Relaxed structures: Fm-3m SrF2(110) on I-4 ZnGa2Te4(001)

3 cells of SrF2(110) on 2 of ZnGa2Te4(001), with [001] along [100]; the film is strained by +3.5% and −2.4% in the plane and −0.3% along its normal. The learned potential PET-MAD placed the film on the substrate, for up to three pairs of terminations. DFT then relaxed up to 6 Å on each side of the interface, with the rest of the substrate held and the rest of the film rigid, and the same atoms of each slab alone.

The interface (54 F, 16 Ga, 27 Sr, 32 Te and 8 Zn atoms), relaxed in r2SCAN+rVV10:
137
Lattice="5.9775 0 0 0 11.9549 0 0 0 56" pbc="T T F"
Ga 2.895 11.887 7.027
Te 1.328 1.666 8.803
Te 4.63 10.312 8.794
Te 4.006 4.975 8.868
Te 1.985 6.967 8.865
Ga 5.97 0.007 10.339
Zn 2.878 2.99 10.44
Zn 3.096 8.971 10.433
Ga 0.003 5.982 10.459
Te 4.394 1.435 11.947
Te 1.575 10.527 11.94
Te 1.542 4.595 12.069
Te 4.434 7.367 12.062
Ga 0 2.989 13.408
Ga 0 8.966 13.408
Te 1.596 1.409 14.786
Te 4.381 4.569 14.786
Te 1.596 7.386 14.786
Te 4.381 10.546 14.786
Zn 0 0 16.363
Ga 2.989 2.989 16.363
Zn 0 5.978 16.363
Ga 2.989 8.966 16.363
Te 4.569 1.596 17.941
Te 1.409 4.381 17.941
Te 4.569 7.574 17.941
Te 1.409 10.359 17.941
Ga 2.989 0 19.319
Ga 2.989 5.978 19.319
Te 1.393 1.58 20.697
Te 4.585 4.397 20.697
Te 1.393 7.558 20.697
Te 4.585 10.375 20.697
Ga 0 0 22.274
Zn 2.989 2.989 22.274
Ga 0 5.978 22.274
Zn 2.989 8.966 22.274
Te 4.397 1.393 23.852
Te 1.58 4.585 23.852
Te 4.397 7.37 23.852
Te 1.58 10.562 23.852
Ga 0 2.989 25.23
Ga 0 8.966 25.23
Te 1.572 1.366 26.578
Te 4.347 4.57 26.6
Te 1.605 7.368 26.61
Te 4.359 10.553 26.565
Ga 3.147 2.782 28.128
Zn 5.951 5.987 28.143
Zn 5.92 -0.001 28.234
Ga 2.848 9.119 28.151
Te 1.408 4.267 29.645
Te 4.494 1.479 29.82
Te 4.541 7.658 29.769
Te 1.391 10.413 29.771
Ga 2.965 5.926 30.823
F 1.707 6.431 32.235
F 4.092 5.414 32.268
Sr 0.338 8.513 32.619
Sr 0.298 0.302 32.78
F 1.699 2.267 32.811
Sr 0.209 4.08 32.758
F 4.833 10.304 32.785
F 4.861 2.227 32.986
F 1.698 10.312 32.981
F 4.818 8.07 34.522
F 1.756 8.135 34.648
Sr 3.241 2.252 34.71
F 1.708 4.353 34.661
Sr 3.243 6.22 34.74
Sr 3.312 10.238 34.694
F 4.776 0.248 34.815
F 1.781 0.292 34.818
F 4.78 4.343 34.758
F 1.794 6.23 36.747
F 4.724 6.269 36.741
Sr 0.294 8.219 36.731
F 1.797 10.181 36.74
F 4.771 10.157 36.738
Sr 0.284 0.258 36.766
F 1.768 2.299 36.764
F 4.747 2.276 36.761
Sr 0.265 4.247 36.775
F 1.762 0.257 38.782
F 4.775 0.259 38.782
Sr 3.269 2.25 38.782
F 1.762 4.242 38.782
F 4.775 4.244 38.782
Sr 3.269 6.235 38.782
F 1.762 8.227 38.782
F 4.775 8.229 38.782
Sr 3.269 10.22 38.782
Sr 0.28 0.258 40.818
F 4.75 2.249 40.818
F 1.787 2.251 40.818
Sr 0.28 4.243 40.818
F 1.787 6.236 40.818
F 4.75 6.234 40.818
Sr 0.28 8.228 40.818
F 1.787 10.221 40.818
F 4.75 10.219 40.818
F 1.762 0.257 42.854
F 4.775 0.259 42.854
Sr 3.269 2.25 42.854
F 1.762 4.242 42.854
F 4.775 4.244 42.854
Sr 3.269 6.235 42.854
F 1.762 8.227 42.854
F 4.775 8.229 42.854
Sr 3.269 10.22 42.854
Sr 0.281 0.259 44.865
F 1.792 2.25 44.902
F 4.749 2.249 44.901
Sr 0.281 4.244 44.865
F 1.792 6.235 44.902
F 4.749 6.235 44.901
Sr 0.281 8.229 44.865
F 1.792 10.22 44.902
F 4.749 10.22 44.901
F 1.766 0.255 46.896
F 4.77 0.256 46.897
F 1.766 4.24 46.896
F 4.77 4.24 46.897
F 1.766 8.225 46.896
F 4.77 8.226 46.897
Sr 3.269 2.248 47
Sr 3.269 6.233 47
Sr 3.269 10.218 47
Sr 0.281 0.254 48.789
Sr 0.281 4.239 48.789
Sr 0.281 8.224 48.789
F 1.678 2.247 48.943
F 4.861 2.246 48.944
F 1.678 6.232 48.943
F 4.861 6.231 48.944
F 1.678 10.217 48.943
F 4.861 10.216 48.944

The strained slab of Fm-3m SrF2(110) alone (54 F and 27 Sr atoms), relaxed in r2SCAN+rVV10:
81
Lattice="5.9775 0 0 0 11.9549 0 0 0 30.24" pbc="T T F"
F 1.665 2.225 6.994
F 4.847 2.224 6.996
F 1.666 6.209 6.994
F 4.847 6.21 6.994
F 1.667 10.195 6.998
F 4.849 10.194 6.993
Sr 0.268 0.232 7.148
Sr 0.269 4.217 7.149
Sr 0.267 8.201 7.148
Sr 3.257 2.227 8.935
Sr 3.257 6.212 8.937
Sr 3.255 10.197 8.935
F 1.755 0.235 9.043
F 4.758 0.233 9.042
F 1.755 4.218 9.042
F 4.758 4.219 9.042
F 1.754 8.203 9.042
F 4.758 8.204 9.042
F 1.777 2.228 11.039
F 4.735 2.228 11.038
F 1.778 6.213 11.038
F 4.735 6.213 11.037
F 1.778 10.197 11.037
F 4.735 10.198 11.039
Sr 0.267 0.236 11.074
Sr 0.268 4.22 11.075
Sr 0.267 8.206 11.075
F 1.749 0.235 13.085
F 4.763 0.237 13.085
Sr 3.256 2.229 13.085
F 1.749 4.22 13.085
F 4.763 4.222 13.085
Sr 3.256 6.214 13.085
F 1.749 8.205 13.085
F 4.763 8.207 13.085
Sr 3.256 10.199 13.085
Sr 0.267 0.236 15.121
F 1.774 2.23 15.121
F 4.737 2.228 15.121
Sr 0.267 4.221 15.121
F 1.774 6.215 15.121
F 4.737 6.213 15.121
Sr 0.267 8.206 15.121
F 1.774 10.2 15.121
F 4.737 10.198 15.121
F 1.749 0.235 17.157
F 4.763 0.237 17.157
Sr 3.256 2.229 17.157
F 1.749 4.22 17.157
F 4.763 4.222 17.157
Sr 3.256 6.214 17.157
F 1.749 8.205 17.157
F 4.763 8.207 17.157
Sr 3.256 10.199 17.157
Sr 0.268 0.237 19.167
F 1.779 2.228 19.204
F 4.736 2.228 19.204
Sr 0.268 4.222 19.167
F 1.779 6.213 19.204
F 4.736 6.213 19.204
Sr 0.268 8.207 19.167
F 1.779 10.198 19.204
F 4.736 10.198 19.204
F 1.753 0.234 21.198
F 4.757 0.234 21.2
F 1.753 4.219 21.198
F 4.757 4.219 21.2
F 1.753 8.204 21.198
F 4.757 8.204 21.2
Sr 3.256 2.227 21.303
Sr 3.256 6.211 21.303
Sr 3.256 10.196 21.303
Sr 0.268 0.232 23.092
Sr 0.268 4.217 23.092
Sr 0.268 8.202 23.092
F 1.665 2.225 23.245
F 4.848 2.224 23.247
F 1.665 6.21 23.245
F 4.848 6.209 23.247
F 1.665 10.195 23.245
F 4.848 10.194 23.247
